Relaxed structures: Fm-3m CaS(100) on Fd-3m Si(110)

4 cells of CaS(100) on 3 of Si(110), with [011] along [1-10]; the film is strained by +1.3% and −4.5% in the plane and +0.7% along its normal. The learned potential PET-MAD placed the film on the substrate, for up to three pairs of terminations. DFT then relaxed up to 6 Å on each side of the interface, with the rest of the substrate held and the rest of the film rigid, and the same atoms of each slab alone.

The interface (28 Ca, 6 H, 28 S and 72 Si atoms), relaxed in r2SCAN+rVV10:
134
Lattice="3.8403 0 0 0 16.293 0 0 0 56" pbc="T T F"
H 0.008 2.223 6.855
H 1.932 4.58 6.855
H 0.008 7.654 6.855
H 1.932 10.011 6.855
H 0.008 13.085 6.855
H 1.932 15.443 6.855
Si 1.927 0.02 8.071
Si 0.008 1.355 8.072
Si 1.927 5.451 8.071
Si 0.008 6.786 8.072
Si 1.927 10.882 8.071
Si 0.008 12.217 8.072
Si 0.006 2.723 9.971
Si 1.927 4.077 9.97
Si 0.006 8.154 9.971
Si 1.927 9.508 9.97
Si 0.006 13.585 9.971
Si 1.927 14.939 9.97
Si 1.922 0.004 11.885
Si 0.004 1.359 11.884
Si 1.922 5.435 11.885
Si 0.004 6.79 11.884
Si 1.922 10.866 11.885
Si 0.004 12.221 11.884
Si 0 2.716 13.798
Si 1.92 4.073 13.798
Si 0 8.146 13.798
Si 1.92 9.504 13.798
Si 0 13.578 13.798
Si 1.92 14.935 13.798
Si 1.92 0 15.718
Si 0 1.358 15.718
Si 1.92 5.431 15.718
Si 0 6.789 15.718
Si 1.92 10.862 15.718
Si 0 12.22 15.718
Si 0 2.716 17.639
Si 1.92 4.073 17.639
Si 0 8.146 17.639
Si 1.92 9.504 17.639
Si 0 13.578 17.639
Si 1.92 14.935 17.639
Si 1.92 0 19.559
Si 0 1.358 19.559
Si 1.92 5.431 19.559
Si 0 6.789 19.559
Si 1.92 10.862 19.559
Si 0 12.22 19.559
Si 0 2.716 21.479
Si 1.92 4.073 21.479
Si 0 8.146 21.479
Si 1.92 9.504 21.479
Si 0 13.578 21.479
Si 1.92 14.935 21.479
Si 1.92 0 23.399
Si 0 1.358 23.399
Si 1.92 5.431 23.399
Si 0 6.789 23.399
Si 1.92 10.862 23.399
Si 0 12.22 23.399
Si 1.918 4.033 25.27
Si 3.838 8.159 25.34
Si 1.918 9.505 25.301
Si 3.839 13.584 25.323
Si 1.919 14.957 25.341
Si 3.838 2.676 25.383
Si 1.916 5.456 27.093
Si 1.916 10.804 27.247
Si 3.836 12.154 27.228
Si 1.918 0.012 27.279
Si 3.836 6.769 27.251
Si 3.838 1.371 27.417
Si 3.834 13.907 28.72
Si 1.917 4.314 29.064
Si 3.837 3.015 29.179
Si 3.835 8.143 29.177
Si 1.915 9.503 29.168
Si 1.914 15.086 29.32
S 3.831 7.212 31.377
S 3.832 2.797 31.564
Ca 1.911 0.706 31.83
Ca 1.91 5.104 31.759
Ca 1.91 9.325 32.008
Ca 1.91 13.197 32.035
S 3.83 11.239 32.147
S 3.831 15.15 32.245
S 1.909 5.059 34.643
S 1.909 1.027 34.815
Ca 3.829 2.969 34.77
S 1.909 9.061 34.84
Ca 3.829 7.098 34.855
Ca 3.829 11.197 34.869
S 1.909 13.191 34.933
Ca 3.829 15.224 34.901
Ca 1.909 0.973 37.688
S 3.829 3.01 37.688
Ca 1.909 5.046 37.688
S 3.829 7.083 37.688
Ca 1.909 9.119 37.688
S 3.829 11.156 37.688
Ca 1.909 13.193 37.688
S 3.829 15.229 37.688
S 1.909 0.973 40.55
Ca 3.829 3.01 40.55
S 1.909 5.046 40.55
Ca 3.829 7.083 40.55
S 1.909 9.119 40.55
Ca 3.829 11.156 40.55
S 1.909 13.193 40.55
Ca 3.829 15.229 40.55
Ca 1.909 0.973 43.412
S 3.829 3.01 43.412
Ca 1.909 5.046 43.412
S 3.829 7.083 43.412
Ca 1.909 9.119 43.412
S 3.829 11.156 43.412
Ca 1.909 13.193 43.412
S 3.829 15.229 43.412
S 1.91 0.972 46.245
S 1.91 5.045 46.245
S 1.91 9.118 46.245
S 1.91 13.192 46.245
Ca 3.83 3.008 46.281
Ca 3.83 7.081 46.281
Ca 3.83 11.155 46.281
Ca 3.83 15.228 46.281
Ca 1.912 0.97 49.053
S 3.832 3.007 49.136
Ca 1.912 5.043 49.053
S 3.832 7.08 49.136
Ca 1.912 9.116 49.053
S 3.832 11.154 49.136
Ca 1.912 13.19 49.053
S 3.832 15.227 49.136

The strained slab of Fm-3m CaS(100) alone (28 Ca and 28 S atoms), relaxed in r2SCAN+rVV10:
56
Lattice="3.8403 0 0 0 16.293 0 0 0 30.24" pbc="T T F"
S 3.825 3.001 6.533
S 3.825 7.074 6.533
S 3.825 11.147 6.533
S 3.825 15.221 6.533
Ca 1.905 0.964 6.628
Ca 1.905 5.037 6.629
Ca 1.905 9.111 6.628
Ca 1.905 13.184 6.628
S 1.904 0.965 9.42
Ca 3.824 3.002 9.397
S 1.904 5.038 9.42
Ca 3.824 7.075 9.397
S 1.904 9.112 9.42
Ca 3.824 11.148 9.397
S 1.904 13.185 9.42
Ca 3.824 15.221 9.397
Ca 1.903 0.967 12.26
S 3.823 3.003 12.26
Ca 1.903 5.04 12.26
S 3.823 7.077 12.26
Ca 1.903 9.113 12.26
S 3.823 11.15 12.26
Ca 1.903 13.186 12.26
S 3.823 15.223 12.26
S 1.903 0.967 15.122
Ca 3.823 3.003 15.122
S 1.903 5.04 15.122
Ca 3.823 7.077 15.122
S 1.903 9.113 15.122
Ca 3.823 11.15 15.122
S 1.903 13.186 15.122
Ca 3.823 15.223 15.122
Ca 1.903 0.967 17.984
S 3.823 3.003 17.984
Ca 1.903 5.04 17.984
S 3.823 7.077 17.984
Ca 1.903 9.113 17.984
S 3.823 11.15 17.984
Ca 1.903 13.186 17.984
S 3.823 15.223 17.984
S 1.904 0.966 20.817
S 1.904 5.039 20.817
S 1.904 9.112 20.817
S 1.904 13.185 20.817
Ca 3.825 3.002 20.853
Ca 3.825 7.075 20.853
Ca 3.825 11.148 20.853
Ca 3.825 15.222 20.853
Ca 1.907 0.964 23.624
Ca 1.907 5.037 23.624
Ca 1.907 9.11 23.624
Ca 1.907 13.183 23.624
S 3.826 3.001 23.708
S 3.826 7.074 23.708
S 3.826 11.148 23.708
S 3.826 15.221 23.708
